Relaxed structures from a DFT study of interstitial H near the interface of SiO2 on Si(110)

They can include metastable forms and reference structures, such as a clean host or a free molecule. Learned potentials proposed many of the starting structures, and made any amorphous part.

A periodic cell (H7O73Si152, net moment 1 μB), relaxed in r2SCAN:
232
Lattice="10.8886 0 0 0 11.5491 0 -0.1241 0.8352 31.0585" pbc="T T T"
Si 1.524 4.099 0.53
Si 1.501 0.318 0.606
Si 7.927 2.16 0.621
Si 7.96 6.083 0.637
Si 2.867 6.049 0.676
Si 1.437 7.901 0.668
Si 2.725 9.87 0.699
Si 6.629 0.209 0.829
Si 2.907 2.202 0.76
Si 6.671 4.134 0.838
Si 8.071 9.927 0.803
Si 6.689 8.037 0.856
Si 9.503 2.201 2.428
Si 0.03 4.116 2.429
Si 9.521 6.041 2.447
Si 0.013 0.299 2.486
Si -0.005 7.959 2.546
Si 9.542 9.91 2.616
Si 4.069 6.042 2.693
Si 3.992 9.885 2.688
Si 5.346 0.251 2.758
Si 4.05 2.208 2.783
Si 5.399 4.12 2.77
Si 5.381 7.995 2.772
Si 8.185 2.196 4.446
Si 1.291 0.282 4.5
Si 1.285 4.127 4.471
Si 8.188 6.042 4.454
Si 1.296 7.965 4.527
Si 6.817 0.273 4.571
Si 2.634 2.206 4.612
Si 6.835 4.121 4.583
Si 2.651 6.044 4.552
Si 6.828 7.97 4.594
Si 2.634 9.898 4.575
Si 8.178 9.9 4.55
Si 10.849 0.275 6.448
Si 9.492 2.197 6.42
Si 10.845 4.126 6.423
Si 9.49 6.05 6.431
Si 5.425 0.278 6.473
Si 4.056 2.205 6.485
Si 5.432 4.123 6.472
Si 4.056 6.041 6.451
Si 5.425 7.968 6.486
Si 10.85 7.969 6.466
Si 4.06 9.899 6.461
Si 9.502 9.897 6.484
Si 1.347 0.267 8.363
Si 6.773 0.274 8.399
Si 2.692 2.199 8.396
Si 8.129 2.201 8.36
Si 1.328 4.124 8.355
Si 6.759 4.123 8.403
Si 2.696 6.048 8.373
Si 8.126 6.049 8.367
Si 1.348 7.977 8.376
Si 6.769 7.973 8.417
Si 2.714 9.897 8.394
Si 8.131 9.897 8.398
Si 4.034 2.186 10.324
Si 9.508 2.182 10.28
Si -0.038 4.128 10.283
Si 5.365 4.122 10.299
Si 4.039 6.06 10.308
Si 9.506 6.069 10.285
Si -0.005 7.979 10.307
Si 5.418 7.974 10.347
Si 4.057 9.896 10.337
Si 9.514 9.894 10.303
Si -0.012 11.814 10.29
Si 5.415 11.821 10.322
H 7.839 4.133 10.799
Si 6.864 4.125 12.128
Si 8.166 2.142 12.219
Si 2.673 2.194 12.236
Si 1.329 4.132 12.206
Si 2.692 6.056 12.23
Si 8.171 6.107 12.227
Si 8.168 9.895 12.234
Si 1.329 11.81 12.235
Si 6.782 11.794 12.238
Si 1.336 7.981 12.257
Si 6.778 8 12.281
Si 2.702 9.9 12.272
Si 4.08 2.183 14.117
Si 9.532 2.183 14.121
Si -0.023 4.122 14.131
Si 5.427 4.111 14.134
Si 4.094 6.065 14.122
Si 9.513 6.068 14.146
Si -0.009 7.982 14.2
Si 5.418 7.998 14.216
Si 4.036 9.902 14.228
Si 9.501 9.889 14.177
Si -0.013 11.807 14.172
Si 5.42 11.815 14.154
Si 8.212 2.196 16.042
Si 1.465 4.104 15.959
Si 6.79 4.093 16.047
Si 2.728 6.059 16.024
Si 8.076 6.053 16.001
Si 2.782 2.166 16.066
Si 8.082 9.904 16.061
Si 1.335 11.846 16.112
Si 6.785 11.852 16.064
Si 1.314 7.967 16.164
Si 6.708 7.988 16.198
Si 2.68 9.897 16.187
Si 9.507 5.937 17.819
Si 9.637 2.327 17.941
Si 0.178 4.189 17.86
Si 4.126 2.181 18.014
Si 5.461 4.109 18.007
Si 4.034 5.982 17.967
Si 10.691 7.959 18.012
Si 9.425 9.959 17.962
Si -0.041 11.82 18.047
Si 5.463 11.795 18.01
Si 5.288 7.935 18.164
Si 3.998 9.972 18.173
O 8.605 5.516 19.144
H 3.217 2.195 19.2
O 8.604 2.762 19.156
O 1 4.331 19.3
O 3.092 5.94 19.316
O 6.441 11.71 19.334
O 6.379 4.134 19.386
O 8.543 10.084 19.357
O 0.865 11.607 19.407
O 6.097 7.659 19.594
O 3.135 10.283 19.557
Si 7.961 4.142 19.721
Si 1.905 5.326 20.213
Si 0.283 7.919 20.301
Si 7.44 10.843 20.26
Si 1.77 10.659 20.365
O 1.036 6.559 20.795
O 1.06 9.265 20.766
H 9.845 7.939 20.945
Si 6.111 8.178 21.12
O 6.662 9.7 21.102
O 8.275 4.132 21.28
O 8.101 11.881 21.306
O 2.508 4.505 21.455
O 1.961 11.462 21.743
O 4.627 8.215 21.784
O 6.983 7.198 22.093
O 3.113 2.098 22.376
O 4.964 3.983 22.362
Si 3.368 3.688 22.523
Si 8.735 4.601 22.736
Si 7.713 0.832 22.796
O 6.622 2.015 22.789
O 9.195 6.162 22.808
Si 2.096 0.979 22.948
O 9.979 3.718 23.238
Si 8.104 7.27 23.28
O 0.723 1.694 23.426
Si 6.094 3.414 23.39
Si 4.445 8.335 23.392
O 8.418 8.865 23.444
O 9.046 1.273 23.567
O 7.381 4.374 23.618
O 7.023 11.166 23.575
O 3.2 9.274 23.763
Si 10.224 2.291 23.967
O 4.125 6.859 24
O 5.819 8.925 24.03
O 2.942 4.058 24.051
Si 7.23 9.71 24.197
O 2.691 11.773 24.255
H 0.356 9.215 24.631
O 0.781 10.075 24.607
O 5.346 3.268 24.83
O 7.827 6.85 24.841
Si 2.38 10.26 24.754
Si 3.898 3.796 25.344
Si 3.614 6.695 25.533
O 10.137 2.538 25.574
O 2.01 6.959 25.628
O 7.597 9.916 25.758
O 10.294 7.165 25.909
O 9.084 4.887 26.126
O 4.005 5.23 26.1
Si 8.816 6.481 26.076
H 6.7 0.709 26.283
O 3.255 2.679 26.3
O 2.854 10.012 26.289
O 4.374 7.844 26.366
Si 9.469 3.439 26.741
Si 0.812 7.029 26.71
Si 6.774 10.886 26.782
O 5.302 10.285 26.953
Si 4.071 9.275 27.061
O 8.128 2.8 27.4
O 8.141 7.042 27.429
O 1.368 1.296 27.571
Si 2.646 2.268 27.726
O 0.884 5.739 27.653
O 1.023 8.289 27.686
O 10.475 3.576 28.006
O 7.475 10.855 28.238
O 9.86 12.016 28.345
O 2.177 3.614 28.503
O 9.689 9.413 28.493
O 3.738 1.47 28.62
Si 0.798 4.454 28.605
O 3.856 8.898 28.624
O 7.374 4.952 28.703
Si 0.538 12.113 28.745
O 5.925 2.835 28.844
Si 7.447 3.353 28.764
Si 7.415 6.551 28.78
O 5.906 7.142 28.858
Si 0.363 9.169 28.85
O 1.113 10.605 28.917
Si 8.932 10.792 28.883
Si 4.757 7.993 29.627
Si 4.803 2.048 29.688
O 8.298 2.909 30.085
O 0.561 4.873 30.149
O 8.293 6.982 30.087
O 0.669 1.326 30.172
O 0.476 8.499 30.314
O 3.759 6.994 30.425
O 5.529 0.884 30.544
O 8.858 10.872 30.491
O 5.512 8.994 30.644
H 3.542 10.705 30.615
O 4.007 3.028 30.7
H 5.591 5.031 30.762

A periodic cell (H7O73Si152, charge -1), relaxed in r2SCAN:
232
Lattice="10.8886 0 0 0 11.5491 0 -0.1241 0.8352 31.0585" pbc="T T T"
Si 1.552 4.115 0.525
Si 1.534 0.331 0.602
Si 7.966 2.176 0.602
Si 7.996 6.095 0.634
Si 2.898 6.063 0.676
Si 1.469 7.915 0.672
Si 2.76 9.884 0.694
Si 6.662 0.23 0.827
Si 2.937 2.218 0.757
Si 6.708 4.147 0.841
Si 8.102 9.943 0.808
Si 6.725 8.05 0.854
Si 9.545 2.22 2.386
Si 0.069 4.134 2.421
Si 9.56 6.057 2.438
Si 0.054 0.319 2.479
Si 0.033 7.977 2.55
Si 9.585 9.931 2.612
Si 4.105 6.059 2.69
Si 4.031 9.9 2.681
Si 5.38 0.268 2.755
Si 4.083 2.224 2.78
Si 5.432 4.135 2.772
Si 5.42 8.009 2.767
Si 8.229 2.209 4.394
Si 8.23 6.056 4.443
Si 1.33 0.298 4.498
Si 1.322 4.151 4.465
Si 2.693 6.063 4.549
Si 1.337 7.983 4.531
Si 8.224 9.924 4.543
Si 6.855 0.292 4.565
Si 2.671 2.226 4.613
Si 6.878 4.133 4.579
Si 6.882 7.99 4.58
Si 2.679 9.915 4.572
Si 0.001 0.29 6.441
Si 9.537 2.207 6.365
Si -0.007 4.139 6.416
Si 4.118 6.073 6.438
Si 9.531 6.066 6.419
Si 5.463 0.294 6.47
Si 4.098 2.222 6.49
Si 5.476 4.139 6.478
Si -0.002 7.985 6.466
Si 5.484 7.987 6.466
Si 4.116 9.904 6.45
Si 9.543 9.916 6.479
Si 1.399 0.262 8.345
Si 8.158 2.209 8.253
Si 1.396 4.159 8.324
Si 8.158 6.062 8.35
Si 6.795 0.288 8.41
Si 2.725 2.211 8.394
Si 6.805 4.135 8.411
Si 2.762 6.074 8.351
Si 1.376 7.983 8.382
Si 6.796 7.988 8.418
Si 2.76 9.889 8.375
Si 8.156 9.91 8.39
Si 9.832 2.22 9.838
Si 0.05 4.194 10.23
Si 4.064 2.2 10.325
Si 5.427 4.118 10.32
Si 4.075 6.051 10.309
Si 9.51 6.063 10.279
Si -0.009 7.982 10.306
Si 5.429 7.976 10.345
Si 4.065 9.896 10.342
Si 9.515 9.906 10.312
Si 0.048 11.779 10.25
Si 5.418 11.822 10.323
H 8.787 2.175 11.179
Si 2.668 2.189 12.228
Si 1.321 4.125 12.21
Si 2.691 6.042 12.225
Si 8.135 6.036 12.205
Si 8.146 9.883 12.232
Si 1.317 11.811 12.239
Si 6.717 4.152 12.285
Si 1.323 7.963 12.258
Si 6.773 7.968 12.281
Si 2.684 9.888 12.27
Si 6.703 11.744 12.286
Si 7.891 2.161 12.512
Si 4.037 2.163 14.136
Si -0.055 4.102 14.122
Si 9.474 6.038 14.129
Si 9.493 2.172 14.185
Si 5.355 4.111 14.182
Si 4.033 6.064 14.159
Si -0.047 7.952 14.193
Si 5.388 7.972 14.214
Si 9.475 9.871 14.171
Si -0.05 11.794 14.162
Si 5.352 11.776 14.185
Si 3.984 9.865 14.251
Si 1.413 4.079 15.969
Si 2.661 6.048 16.048
Si 8.04 6.026 15.995
Si 2.725 2.137 16.07
Si 8.171 2.177 16.095
Si 6.746 4.073 16.075
Si 8.052 9.882 16.057
Si 1.284 11.817 16.115
Si 6.747 11.825 16.077
Si 1.244 7.939 16.182
Si 6.679 7.964 16.193
Si 2.617 9.858 16.194
Si 9.456 5.911 17.825
Si 0.132 4.166 17.875
Si 4.075 2.152 18.013
Si 9.592 2.3 17.984
Si 5.411 4.082 18.021
Si 3.993 5.964 17.976
Si 10.632 7.934 18.031
Si 9.382 9.94 17.966
Si 5.417 11.769 18.013
Si 10.81 11.794 18.055
Si 5.261 7.913 18.156
Si 3.957 9.942 18.167
O 8.538 5.487 19.141
H 3.174 2.157 19.208
O 8.58 2.732 19.224
O 0.971 4.319 19.31
O 3.062 5.942 19.338
O 6.326 4.087 19.407
O 8.488 10.073 19.357
O 0.838 11.578 19.414
O 6.378 11.697 19.358
O 6.074 7.652 19.593
O 3.106 10.241 19.567
Si 7.908 4.117 19.736
Si 1.872 5.316 20.222
Si 0.247 7.902 20.311
Si 7.396 10.835 20.262
Si 1.745 10.632 20.367
O 0.998 6.541 20.814
O 1.027 9.247 20.788
H 9.814 7.929 20.968
Si 6.091 8.167 21.117
O 6.634 9.691 21.121
O 8.211 4.147 21.299
O 8.07 11.874 21.305
O 2.485 4.495 21.464
O 1.953 11.448 21.741
O 4.61 8.199 21.79
O 6.968 7.192 22.095
O 3.109 2.09 22.381
O 4.952 3.986 22.372
Si 3.356 3.683 22.526
Si 8.714 4.601 22.74
Si 7.698 0.831 22.793
O 6.612 2.019 22.796
O 9.185 6.159 22.812
Si 2.087 0.969 22.94
O 9.964 3.711 23.217
Si 8.096 7.273 23.273
O 0.713 1.689 23.411
Si 6.086 3.418 23.398
Si 4.439 8.328 23.394
O 8.409 8.869 23.429
O 9.037 1.268 23.56
O 7.373 4.373 23.646
O 7.008 11.171 23.583
O 3.194 9.265 23.769
Si 10.215 2.289 23.952
O 4.13 6.853 24.008
O 5.812 8.925 24.031
O 2.932 4.052 24.057
Si 7.223 9.71 24.19
O 2.678 11.767 24.252
H 0.359 9.2 24.643
O 0.777 10.063 24.625
O 5.338 3.267 24.837
O 7.831 6.863 24.84
Si 2.377 10.256 24.76
Si 3.891 3.795 25.348
Si 3.617 6.696 25.541
O 10.141 2.546 25.558
O 2.014 6.967 25.626
O 7.606 9.91 25.749
O 10.304 7.183 25.901
O 9.106 4.901 26.113
O 3.998 5.228 26.107
Si 8.827 6.495 26.068
H 6.726 0.709 26.279
O 3.258 2.673 26.302
O 2.863 10.016 26.292
O 4.378 7.845 26.373
Si 9.48 3.45 26.728
Si 0.818 7.036 26.709
Si 6.791 10.884 26.775
O 5.313 10.292 26.935
Si 4.083 9.282 27.061
O 8.133 2.814 27.375
O 8.16 7.054 27.423
O 1.378 1.298 27.568
O 0.886 5.739 27.64
Si 2.654 2.268 27.731
O 1.037 8.289 27.691
O 10.484 3.58 27.996
O 7.492 10.847 28.23
O 9.874 12.017 28.336
O 2.185 3.62 28.497
O 9.706 9.415 28.493
O 3.747 1.473 28.626
Si 0.806 4.458 28.602
O 3.881 8.918 28.626
Si 7.45 3.364 28.741
O 7.377 4.963 28.675
Si 0.55 12.116 28.746
O 5.928 2.844 28.812
Si 7.432 6.561 28.774
O 5.927 7.162 28.845
Si 0.379 9.173 28.857
O 1.129 10.609 28.91
Si 8.948 10.794 28.881
Si 4.786 8.012 29.629
Si 4.823 2.06 29.683
O 8.305 2.918 30.053
O 0.58 4.885 30.143
O 8.317 6.982 30.075
O 0.688 1.332 30.166
O 0.497 8.508 30.319
O 3.789 7.011 30.42
O 5.564 0.905 30.534
O 8.877 10.885 30.485
O 5.551 9.012 30.636
H 3.569 10.716 30.604
O 4.034 3.048 30.689
H 5.632 5.05 30.761

A periodic cell (H7O73Si152, net moment 1 μB), relaxed in r2SCAN:
232
Lattice="10.8886 0 0 0 11.5491 0 -0.1241 0.8352 31.0585" pbc="T T T"
Si 1.53 4.098 0.528
Si 1.509 0.318 0.602
Si 7.931 2.158 0.618
Si 7.963 6.08 0.633
Si 2.873 6.047 0.673
Si 1.443 7.899 0.663
Si 2.731 9.869 0.693
Si 6.634 0.207 0.825
Si 2.914 2.201 0.758
Si 6.676 4.132 0.84
Si 8.078 9.926 0.799
Si 6.695 8.036 0.852
Si 9.508 2.199 2.423
Si 0.036 4.115 2.426
Si 9.524 6.037 2.439
Si 0.021 0.299 2.48
Si -0.002 7.955 2.539
Si 9.553 9.91 2.609
Si 4.078 6.041 2.691
Si 3.997 9.883 2.683
Si 5.351 0.249 2.754
Si 4.057 2.206 2.782
Si 5.406 4.118 2.775
Si 5.389 7.995 2.768
Si 8.19 2.194 4.44
Si 8.195 6.041 4.447
Si 1.298 0.28 4.495
Si 1.293 4.126 4.465
Si 2.661 6.043 4.548
Si 1.298 7.957 4.517
Si 8.192 9.904 4.541
Si 6.821 0.269 4.567
Si 2.64 2.204 4.61
Si 6.843 4.119 4.59
Si 6.845 7.978 4.583
Si 2.63 9.888 4.563
Si 10.858 0.27 6.444
Si 9.507 2.191 6.408
Si 10.851 4.127 6.416
Si 4.089 6.059 6.433
Si 9.502 6.052 6.417
Si 5.402 0.256 6.452
Si 4.06 2.2 6.484
Si 5.439 4.122 6.479
Si -0.027 7.969 6.462
Si 5.448 7.98 6.473
Si 4.041 9.885 6.451
Si 9.508 9.894 6.481
Si 8.072 2.158 8.29
Si 1.406 4.16 8.293
Si 8.137 6.041 8.346
Si 6.738 0.236 8.376
Si 1.345 0.28 8.364
Si 2.71 2.199 8.405
Si 6.775 4.12 8.408
Si 2.747 6.078 8.358
Si 1.349 7.974 8.379
Si 6.777 7.966 8.412
Si 2.706 9.899 8.395
Si 8.136 9.888 8.391
Si 9.24 1.844 10.269
Si 4.06 2.195 10.328
H 10.185 3.159 10.3
Si 5.418 4.122 10.328
Si 0.24 4.476 10.273
Si 4.068 6.055 10.312
Si 9.49 6.114 10.274
Si -0.006 7.983 10.314
Si 5.43 7.976 10.347
Si 4.051 9.89 10.338
Si 9.506 9.876 10.308
Si -0.007 11.756 10.297
Si 5.411 11.81 10.323
Si 2.687 2.198 12.234
Si 6.783 4.12 12.24
Si 8.15 6.042 12.211
Si 8.159 9.885 12.24
Si 1.329 11.822 12.243
Si 8.073 2.146 12.25
Si 1.402 4.174 12.258
Si 2.743 6.088 12.256
Si 1.338 7.98 12.263
Si 6.79 7.974 12.28
Si 2.696 9.902 12.275
Si 6.747 11.768 12.26
Si 4.069 2.179 14.135
Si 9.524 2.186 14.098
Si -0.029 4.123 14.126
Si 9.502 6.06 14.129
Si 5.414 4.11 14.162
Si 4.112 6.083 14.162
Si -0.016 7.974 14.2
Si 5.437 8.004 14.226
Si 4.019 9.888 14.239
Si 9.498 9.885 14.176
Si -0.023 11.809 14.171
Si 5.393 11.799 14.174
Si 8.213 2.197 16.032
Si 1.455 4.103 15.961
Si 8.075 6.049 15.995
Si 2.717 6.061 16.04
Si 2.766 2.161 16.074
Si 6.786 4.09 16.067
Si 8.088 9.909 16.066
Si 1.321 11.843 16.114
Si 6.784 11.851 16.067
Si 1.295 7.958 16.173
Si 6.719 7.994 16.206
Si 2.66 9.887 16.191
Si 9.497 5.936 17.82
Si 9.634 2.325 17.937
Si 0.172 4.192 17.864
Si 4.116 2.177 18.02
Si 5.452 4.105 18.023
Si 4.029 5.981 17.978
Si 10.677 7.956 18.022
Si 9.422 9.961 17.971
Si 5.458 11.794 18.01
Si -0.045 11.819 18.054
Si 5.287 7.935 18.163
Si 3.992 9.97 18.169
O 8.583 2.757 19.139
O 8.58 5.511 19.134
H 3.21 2.182 19.209
O 1.003 4.336 19.299
O 3.094 5.95 19.332
O 6.426 11.707 19.342
O 6.362 4.126 19.409
O 8.53 10.083 19.359
O 0.869 11.61 19.41
O 6.092 7.662 19.596
O 3.136 10.28 19.558
Si 7.95 4.135 19.72
Si 1.901 5.329 20.22
Si 0.278 7.92 20.308
Si 7.43 10.843 20.263
Si 1.772 10.658 20.366
O 1.028 6.558 20.802
O 1.06 9.265 20.766
H 9.842 7.947 20.956
Si 6.105 8.179 21.122
O 6.657 9.7 21.11
O 8.296 4.121 21.273
O 8.096 11.883 21.306
O 2.5 4.504 21.46
O 1.965 11.46 21.745
O 4.621 8.216 21.787
O 6.977 7.197 22.094
O 3.114 2.097 22.38
O 4.96 3.985 22.361
Si 3.365 3.688 22.525
Si 8.74 4.6 22.73
Si 7.71 0.834 22.796
O 6.617 2.015 22.788
O 9.193 6.163 22.8
Si 2.096 0.978 22.949
O 9.983 3.724 23.244
Si 8.102 7.268 23.277
O 0.722 1.692 23.423
Si 6.093 3.417 23.386
Si 4.443 8.335 23.394
O 8.416 8.863 23.442
O 9.043 1.28 23.564
O 7.381 4.375 23.606
O 7.025 11.168 23.578
O 3.197 9.272 23.768
Si 10.225 2.293 23.966
O 4.128 6.858 24.001
O 5.817 8.928 24.03
O 2.942 4.058 24.055
Si 7.229 9.71 24.196
O 2.69 11.772 24.257
H 0.354 9.216 24.631
O 0.779 10.075 24.616
O 5.35 3.273 24.829
O 7.829 6.846 24.838
Si 2.379 10.261 24.759
Si 3.901 3.798 25.345
Si 3.616 6.694 25.534
O 10.141 2.535 25.574
O 2.011 6.957 25.626
O 7.597 9.913 25.758
O 10.296 7.165 25.906
O 9.088 4.885 26.123
O 4.007 5.23 26.103
Si 8.818 6.479 26.072
H 6.702 0.707 26.282
O 3.263 2.677 26.3
O 2.855 10.015 26.293
O 4.374 7.845 26.367
Si 9.472 3.438 26.739
Si 0.814 7.028 26.707
Si 6.777 10.885 26.781
O 5.304 10.285 26.956
Si 4.072 9.276 27.062
O 8.131 2.799 27.397
O 8.145 7.04 27.426
O 1.372 1.296 27.568
Si 2.65 2.267 27.725
O 0.884 5.739 27.652
O 1.026 8.289 27.681
O 10.477 3.575 28.006
O 7.48 10.854 28.237
O 9.865 12.015 28.341
O 2.18 3.615 28.501
O 9.694 9.412 28.491
O 3.739 1.468 28.621
Si 0.8 4.453 28.603
O 3.857 8.898 28.625
O 7.373 4.95 28.7
Si 0.542 12.113 28.742
O 5.927 2.832 28.84
Si 7.449 3.352 28.761
Si 7.418 6.549 28.776
Si 0.368 9.169 28.846
O 5.91 7.143 28.854
O 1.117 10.605 28.915
Si 8.937 10.792 28.88
Si 4.761 7.993 29.625
Si 4.808 2.046 29.686
O 8.3 2.909 30.082
O 0.565 4.872 30.148
O 8.296 6.979 30.082
O 0.674 1.326 30.168
O 0.483 8.496 30.309
O 3.765 6.991 30.422
O 5.534 0.881 30.54
O 8.864 10.873 30.488
O 5.516 8.993 30.642
H 3.547 10.703 30.609
O 4.015 3.028 30.699
H 5.59 5.028 30.769

A periodic cell (H7O73Si152, charge -1), relaxed in r2SCAN:
232
Lattice="10.8886 0 0 0 11.5491 0 -0.1241 0.8352 31.0585" pbc="T T T"
Si 1.519 4.099 0.539
Si 1.498 0.318 0.617
Si 7.927 2.16 0.627
Si 7.959 6.082 0.644
Si 2.863 6.048 0.685
Si 1.434 7.9 0.677
Si 2.723 9.871 0.709
Si 6.626 0.211 0.835
Si 2.904 2.202 0.769
Si 6.668 4.133 0.843
Si 8.068 9.927 0.812
Si 6.685 8.036 0.863
Si 9.5 2.201 2.434
Si 0.028 4.116 2.438
Si 0.01 0.298 2.494
Si 9.517 6.04 2.453
Si -0.008 7.959 2.554
Si 9.539 9.909 2.624
Si 4.065 6.04 2.701
Si 3.991 9.885 2.696
Si 5.345 0.251 2.764
Si 4.047 2.208 2.79
Si 5.397 4.119 2.775
Si 5.379 7.993 2.778
Si 1.289 0.281 4.509
Si 8.182 2.198 4.453
Si 1.282 4.126 4.483
Si 8.186 6.038 4.461
Si 1.295 7.964 4.535
Si 6.815 0.273 4.579
Si 2.633 2.204 4.623
Si 6.828 4.12 4.591
Si 2.651 6.043 4.564
Si 6.826 7.967 4.601
Si 2.634 9.897 4.583
Si 8.174 9.899 4.558
Si 9.489 2.192 6.429
Si 10.841 4.125 6.435
Si 9.486 6.052 6.439
Si 5.424 0.278 6.483
Si 10.847 0.27 6.455
Si 4.058 2.207 6.494
Si 5.444 4.12 6.493
Si 4.059 6.035 6.461
Si 5.423 7.965 6.494
Si 10.848 7.969 6.473
Si 4.061 9.897 6.468
Si 9.497 9.894 6.493
Si 1.345 0.261 8.369
Si 6.775 0.274 8.407
Si 2.688 2.193 8.4
Si 8.129 2.2 8.369
Si 1.331 4.123 8.365
Si 6.773 4.122 8.435
Si 8.125 6.048 8.375
Si 2.692 6.052 8.38
Si 1.345 7.98 8.384
Si 6.769 7.97 8.425
Si 2.716 9.896 8.401
Si 8.128 9.895 8.41
Si 5.414 0.278 10.332
Si 4.021 2.188 10.331
Si 9.504 2.19 10.287
Si -0.036 4.124 10.289
Si 5.342 4.121 10.293
Si 9.497 6.05 10.293
Si 4.026 6.057 10.316
Si -0.012 7.965 10.311
Si 4.062 9.896 10.346
Si 9.52 9.891 10.312
Si -0.017 11.819 10.294
Si 5.417 7.967 10.358
H 7.933 4.135 10.551
Si 6.977 4.125 11.959
Si 8.173 2.136 12.224
Si 1.333 4.131 12.209
Si 2.694 6.057 12.247
Si 8.176 6.111 12.235
Si 8.158 9.896 12.234
Si 1.328 11.81 12.24
Si 6.788 11.798 12.249
Si 2.674 2.191 12.253
Si 1.335 7.98 12.26
Si 6.784 7.995 12.292
Si 2.7 9.899 12.278
Si 5.502 4.108 14.017
Si 4.1 2.215 14.121
Si 9.528 2.177 14.127
Si -0.03 4.123 14.131
Si 4.117 6.029 14.128
Si 9.509 6.074 14.153
Si -0.011 7.983 14.205
Si 5.406 7.986 14.216
Si 4.04 9.902 14.232
Si 9.498 9.889 14.176
Si -0.015 11.806 14.178
Si 5.411 11.825 14.154
Si 8.201 2.207 16.044
Si 1.467 4.105 15.955
Si 6.765 4.094 16.009
Si 8.066 6.043 16.005
Si 2.731 6.061 16.015
Si 2.783 2.164 16.053
Si 8.076 9.904 16.059
Si 1.337 11.845 16.113
Si 6.784 11.854 16.062
Si 1.316 7.966 16.163
Si 6.705 7.985 16.193
Si 2.679 9.896 16.187
Si 9.502 5.935 17.817
Si 9.634 2.328 17.936
Si 0.177 4.189 17.851
Si 4.125 2.187 18.001
Si 5.469 4.11 17.981
Si 4.035 5.977 17.957
Si 10.684 7.96 18.004
Si 9.42 9.96 17.959
Si -0.045 11.82 18.04
Si 5.459 11.799 18.005
Si 5.284 7.934 18.156
Si 3.997 9.973 18.169
H 3.227 2.203 19.197
O 8.622 2.759 19.175
O 8.621 5.515 19.163
O 0.994 4.332 19.299
O 3.103 5.929 19.319
O 6.429 11.712 19.342
O 6.384 4.131 19.369
O 8.537 10.086 19.359
O 0.856 11.608 19.411
O 6.093 7.659 19.594
O 3.133 10.283 19.559
Si 7.961 4.14 19.715
Si 1.904 5.325 20.203
Si 0.283 7.918 20.287
Si 7.432 10.843 20.255
Si 1.765 10.657 20.358
O 1.043 6.563 20.79
O 1.056 9.265 20.768
H 9.85 7.933 20.944
Si 6.106 8.18 21.115
O 6.661 9.7 21.109
O 8.243 4.131 21.286
O 8.093 11.879 21.311
O 2.497 4.506 21.456
O 1.956 11.458 21.744
O 4.623 8.219 21.787
O 6.972 7.2 22.098
O 3.106 2.098 22.382
O 4.956 3.983 22.366
Si 3.359 3.689 22.519
Si 8.721 4.597 22.732
Si 7.704 0.829 22.796
O 6.61 2.011 22.798
O 9.184 6.157 22.812
Si 2.087 0.976 22.944
O 9.968 3.715 23.233
Si 8.096 7.269 23.279
O 0.714 1.69 23.427
Si 6.086 3.413 23.392
Si 4.442 8.335 23.392
O 8.414 8.863 23.448
O 9.034 1.272 23.573
O 7.374 4.369 23.629
O 7.016 11.165 23.583
O 3.196 9.273 23.768
Si 10.214 2.29 23.965
O 4.12 6.859 24.002
O 5.813 8.925 24.04
O 2.933 4.06 24.051
Si 7.225 9.708 24.199
O 2.683 11.774 24.256
H 0.363 9.205 24.601
O 0.778 10.07 24.618
O 5.336 3.267 24.833
O 7.82 6.85 24.843
Si 2.378 10.261 24.757
Si 3.888 3.796 25.342
Si 3.605 6.695 25.533
O 10.131 2.542 25.573
O 2.001 6.959 25.628
O 7.596 9.913 25.76
O 10.286 7.165 25.913
O 9.077 4.888 26.13
O 3.995 5.23 26.101
Si 8.807 6.482 26.078
O 3.245 2.679 26.3
O 2.854 10.017 26.292
H 6.695 12.254 26.284
O 4.364 7.842 26.37
Si 9.464 3.44 26.743
Si 0.805 7.03 26.712
Si 6.774 10.882 26.784
O 5.302 10.279 26.957
Si 4.066 9.274 27.066
O 8.124 2.799 27.402
O 8.132 7.044 27.431
O 1.364 1.298 27.575
Si 2.642 2.269 27.729
O 0.878 5.741 27.656
O 1.019 8.29 27.686
O 10.472 3.578 28.006
O 7.476 10.855 28.24
O 9.859 12.015 28.35
O 2.173 3.618 28.501
O 9.689 9.414 28.497
O 3.737 1.473 28.619
Si 0.793 4.456 28.61
O 3.852 8.898 28.627
O 7.37 4.952 28.696
O 5.919 2.837 28.844
Si 7.443 3.353 28.768
Si 7.408 6.551 28.784
Si 0.536 12.114 28.752
O 5.898 7.14 28.857
Si 0.362 9.17 28.855
O 1.113 10.606 28.915
Si 8.931 10.792 28.89
Si 4.753 7.993 29.634
Si 4.8 2.05 29.693
O 8.294 2.911 30.086
O 8.287 6.982 30.087
O 0.669 1.325 30.176
O 0.558 4.873 30.153
O 0.478 8.499 30.316
O 3.753 6.995 30.428
O 5.528 0.887 30.544
O 8.853 10.871 30.496
O 5.514 8.994 30.644
H 3.534 10.707 30.619
O 3.999 3.029 30.7
H 5.597 5.028 30.758
